Relaxed surfaces of VTiZn3N5 (P21)

Miller indices refer to the conventional cell with roughly a = 5.6 Å, b = 5.2 Å, c = 8.6 Å, beta = 109.1°. A slab's termination, or an adsorbate's site, needn't be the most stable one. Unless it was free, the lattice is the bulk crystal's, which may come from another functional.

A (101) slab (30 N, 6 Ti, 6 V and 18 Zn atoms), relaxed in r2SCAN:
60
Lattice="5.1966 0 0 0 11.6458 0 0 0 25.899" pbc="T T F"
N 0.55 2.413 7.41
Zn 2.415 2.146 7.659
N 3.137 0.354 7.998
Zn 5.017 0.762 8.062
N 0.627 5.337 8.253
Zn 2.539 5.287 8.456
N 3.374 3.574 8.579
V 5.185 3.62 8.558
N 0.804 8.449 8.833
Ti 2.614 8.57 8.792
Ti 0.071 6.751 9.334
N 3.312 6.898 9.282
N 0.79 11.592 9.566
V 2.562 11.583 9.585
N 3.185 9.853 10.038
Zn 0.045 9.823 10.114
N 0.56 3.158 10.237
Zn 2.566 3.121 10.418
N 3.165 1.189 10.844
Zn 0.018 1.36 10.859
N 0.577 6.416 11.187
Zn 2.61 6.308 11.251
Zn 5.19 4.476 11.613
N 3.172 4.468 11.798
N 0.589 9.332 12.037
Zn 2.622 9.39 11.958
N 3.42 7.643 12.495
V 5.186 7.621 12.474
N 0.695 0.797 12.694
Ti 2.614 0.898 12.661
Ti 0.015 10.748 13.238
N 3.293 10.849 13.205
N 0.822 4.003 13.404
V 2.588 4.024 13.425
Zn 0.023 2.256 13.941
N 3.187 2.313 13.862
N 0.573 7.178 14.101
Zn 2.591 7.17 14.286
Zn 0.011 5.338 14.648
N 3.175 5.23 14.712
Zn 2.616 10.286 15.04
N 0.566 10.457 15.055
Zn 5.164 8.525 15.481
N 3.159 8.488 15.662
Zn 2.643 1.823 15.785
N 0.587 1.793 15.861
N 3.389 0.054 16.332
V 5.16 0.063 16.314
N 0.713 4.748 16.617
Ti 2.669 4.895 16.565
Ti 0.015 3.076 17.107
N 3.403 3.197 17.066
V 2.587 8.026 17.341
N 0.775 8.072 17.32
Zn 5.137 6.359 17.443
N 3.225 6.309 17.646
Zn 2.418 10.883 17.837
N 0.538 11.292 17.901
Zn 5.013 9.5 18.24
N 3.148 9.233 18.489

A (010) slab (20 N, 4 Ti, 4 V and 12 Zn atoms), relaxed in r2SCAN with the first 15 atoms held:
40
Lattice="5.5798 0 0 2.7423 8.0483 0 0 0 24.9749" pbc="T T F"
Zn 6.089 2.454 11.746
Zn 3.241 4.02 11.712
V 5.972 5.618 11.714
Zn 3.256 0.798 11.763
Ti 3.19 7.215 11.751
N 5.168 4.146 12.298
N 2.16 5.682 12.301
N 5.042 7.118 12.322
N 5.188 0.741 12.428
N 2.372 2.418 12.547
Ti 5.132 0.833 14.349
V 2.35 2.43 14.312
Zn 5.081 4.029 14.31
Zn 2.233 5.594 14.345
Zn 5.066 7.25 14.362
N 1.185 1.408 7.686
Ti 5.397 0.906 8.918
V 2.183 2.202 8.895
N 3.068 3.846 9.107
Zn 4.969 3.945 9.422
Zn 2.288 5.567 9.376
N 3.397 0.952 9.493
Zn 5.13 7.323 9.463
N 3.163 7.309 9.773
N 6.172 2.348 9.86
N 5.948 5.592 9.866
N 6.177 2.39 14.845
N 3.248 0.944 14.881
N 3.161 3.884 14.909
N 3.136 7.299 14.87
N 5.954 5.632 15.005
Zn 3.425 0.467 16.912
Zn 5.7 2.525 16.878
Zn 3.371 4.402 16.86
V 5.988 5.643 16.866
Ti 3.2 7.282 16.898
N 5.223 0.8 17.322
N 5.172 4.207 17.441
N 2.14 5.76 17.353
N 5.031 7.093 17.369

A (10-2) slab (30 N, 6 Ti, 6 V and 18 Zn atoms), relaxed in r2SCAN with the first 24 atoms held:
60
Lattice="5.1966 0 0 0 11.5772 0 0 0 26.1358" pbc="T T F"
N 3.156 5.619 10.914
Zn 0.003 5.627 11.028
N 0.578 0.551 11.229
Zn 2.618 0.66 11.308
Zn 0.02 2.44 11.807
N 3.176 2.549 11.885
Zn 2.601 9.05 12.086
N 0.557 9.058 12.2
Ti 0.007 10.865 12.586
N 3.283 10.888 12.692
Zn 2.566 5.998 12.86
N 0.554 6.142 12.884
N 3.401 7.736 13.407
V 5.167 7.743 13.384
N 0.803 2.93 13.586
V 2.568 2.923 13.61
N 3.152 4.524 14.109
Zn 5.165 4.669 14.133
N 0.685 11.355 14.301
Ti 2.605 11.379 14.407
N 3.156 1.608 14.793
Zn 0.003 1.616 14.907
N 0.578 8.117 15.108
Zn 2.618 8.226 15.187
N 0.542 4.551 7.432
Zn 2.393 4.839 7.674
Zn 5.042 6.194 8.112
N 3.163 6.559 8.108
N 0.597 1.469 8.339
Zn 2.498 1.584 8.512
Ti 5.192 3.279 8.634
N 3.244 3.369 8.776
N 0.572 10.186 9.045
Zn 2.463 10.048 9.258
V 5.174 0.174 9.433
N 3.363 0.163 9.487
N 0.768 6.944 9.681
V 2.561 6.963 9.697
Zn 5.151 8.684 10.152
N 3.182 8.569 10.259
N 0.675 3.788 10.436
Ti 2.579 3.844 10.52
Zn 0.003 9.998 15.608
N 3.154 10.102 15.787
Zn 2.615 5.034 15.939
N 0.579 5.039 16.09
Ti 0.035 6.845 16.445
N 3.303 6.865 16.605
Zn 2.569 2.008 16.755
N 0.573 2.147 16.821
N 3.464 3.739 17.237
V 5.148 3.751 17.218
N 0.751 10.503 17.489
V 2.555 10.486 17.521
Zn 5.008 0.585 17.661
N 3.117 0.478 17.919
N 0.758 7.308 18.165
Ti 2.612 7.379 18.265
Zn 5.097 9.046 18.401
N 3.172 9.095 18.63

A (011) slab (30 N, 6 Ti, 6 V and 18 Zn atoms), relaxed in r2SCAN with the first 24 atoms held:
60
Lattice="5.5798 0 0 2.7423 9.5802 0 0 0 28.2016" pbc="T T F"
Zn 3.256 2.069 11.716
N 3.154 5.796 11.666
Zn 2.233 7.517 12.12
N 5.188 1.66 12.243
Zn 6.089 3.47 12.6
N 5.95 7.113 12.812
Zn 5.066 8.899 13.033
N 2.372 3.005 13.252
Zn 3.241 4.804 13.42
N 3.134 8.587 13.622
Ti 5.132 0.696 13.907
N 5.168 4.592 13.981
V 5.972 6.146 14.289
N 3.28 0.468 14.439
V 2.35 2.058 14.742
N 2.16 5.88 14.817
N 0.582 1.686 15.201
Ti 3.19 7.467 15.186
Zn 5.081 3.402 15.608
N 5.042 7.075 15.613
N 3.154 2.978 16.031
Zn 5.998 8.831 16.081
Zn 2.233 4.698 16.486
N 7.93 8.422 16.609
N 5.289 4.341 7.814
Zn 3.579 4.962 7.814
Zn 6.033 6.025 8.411
N 3.281 0.276 8.517
N 2.347 5.895 8.819
Zn 2.395 1.877 8.95
N 6.095 1.803 9.337
Ti 5.212 3.42 9.448
Zn 3.282 7.557 9.357
N 5.171 7.326 9.53
V 5.998 8.947 9.886
N 3.306 3.321 10.035
V 2.364 4.864 10.376
N 7.772 8.674 10.475
Ti 0.478 0.692 10.817
N 6.219 4.498 10.809
Zn 5.119 6.214 11.227
N 2.327 0.315 11.257
Zn 0.57 0.635 16.966
N 5.938 4.268 17.222
Zn 5.08 6.067 17.441
Zn 3.433 1.827 17.571
N 2.389 0.179 17.657
N 3.138 5.71 17.995
Ti 2.283 7.418 18.233
N 5.208 1.703 18.446
V 5.86 3.368 18.746
N 6.047 7.258 18.768
V 5.093 8.718 19.161
N 1.995 3.34 19.496
N 3.327 8.328 19.53
Ti 3.162 4.831 19.655
Zn 4.976 0.25 19.791
N 4.776 4.172 19.909
Zn 2.536 1.759 20.218
N 3.17 0.072 20.474
